Relaxed crystal structures

Ba3Tb2O5Cl2 (I4/mmm), relaxed in r2SCAN:
{"group": "I4/mmm", "cell": {"a": 4.442, "c": 24.965}, "sites": [["Ba", "2a", 0, 0, 0], ["Ba", "4e", 0, 0, 0.162], ["Tb", "4e", 0, 0, 0.4142], ["O", "2b", 0, 0, 0.5], ["O", "8g", 0, 0.5, 0.0974], ["Cl", "4e", 0, 0, 0.2943]]}

Tl3Hf2O4F3 (I4/mmm), relaxed in r2SCAN:
{"group": "I4/mmm", "cell": {"a": 4.14, "c": 23.343}, "sites": [["Tl", "2a", 0, 0, 0], ["Tl", "4e", 0, 0, 0.1789], ["Hf", "4e", 0, 0, 0.4067], ["F", "2b", 0, 0, 0.5], ["O", "8g", 0, 0.5, 0.0931], ["F", "4e", 0, 0, 0.3202]]}

Tl3Zn2F7 (I4/mmm), relaxed in r2SCAN:
{"group": "I4/mmm", "cell": {"a": 4.111, "c": 22.214}, "sites": [["Tl", "2a", 0, 0, 0], ["Tl", "4e", 0, 0, 0.186], ["Zn", "4e", 0, 0, 0.407], ["F", "2b", 0, 0, 0.5], ["F", "8g", 0, 0.5, 0.0935], ["F", "4e", 0, 0, 0.3173]]}

Yb3Al2O5F2 (I4/mmm), relaxed in r2SCAN:
{"group": "I4/mmm", "cell": {"a": 3.689, "c": 20.014}, "sites": [["Yb", "2a", 0, 0, 0], ["Yb", "4e", 0, 0, 0.1762], ["Al", "4e", 0, 0, 0.4102], ["O", "2b", 0, 0, 0.5], ["O", "8g", 0, 0.5, 0.1026], ["F", "4e", 0, 0, 0.2936]]}

Tl3Hg2F7 (I4/mmm), relaxed in r2SCAN:
{"group": "I4/mmm", "cell": {"a": 4.558, "c": 22.256}, "sites": [["Tl", "2a", 0, 0, 0], ["Tl", "4e", 0, 0, 0.183], ["Hg", "4e", 0, 0, 0.3983], ["F", "2b", 0, 0, 0.5], ["F", "8g", 0, 0.5, 0.0961], ["F", "4e", 0, 0, 0.297]]}

Tl3Zn2F7 (Cmmm), relaxed in r2SCAN:
{"group": "Cmmm", "cell": {"a": 4.126, "b": 22.392, "c": 4.076}, "sites": [["F", "2a", 0, 0, 0], ["Tl", "2c", 0.5, 0, 0.5], ["Zn", "4i", 0, 0.0928, 0], ["F", "4i", 0, 0.1812, 0], ["F", "4i", 0, 0.4069, 0], ["F", "4j", 0, 0.0929, 0.5], ["Tl", "4j", 0, 0.3159, 0.5]]}

Tl3Zn2F7 (R3m), relaxed in r2SCAN:
{"group": "R3m", "cell": {"a": 5.857, "c": 22.556}, "sites": [["F", "3a", 0, 0, 0], ["Zn", "3a", 0, 0, 0.0805], ["Zn", "3a", 0, 0, 0.8446], ["F", "9b", 0.8339, 0.1661, 0.1231], ["F", "9b", 0.8293, 0.1707, 0.8871], ["Tl", "3a", 0, 0, 0.6391], ["Tl", "3a", 0, 0, 0.2309], ["Tl", "3a", 0, 0, 0.4635]]}

Rb3Zn2F7 (R3m), relaxed in r2SCAN:
{"group": "R3m", "cell": {"a": 6.156, "c": 22.464}, "sites": [["F", "3a", 0, 0, 0], ["Zn", "3a", 0, 0, 0.0838], ["Zn", "3a", 0, 0, 0.9097], ["F", "9b", 0.836, 0.164, 0.1146], ["F", "9b", 0.8255, 0.1745, 0.9058], ["Rb", "3a", 0, 0, 0.6805], ["Rb", "3a", 0, 0, 0.2237], ["Rb", "3a", 0, 0, 0.4768]]}
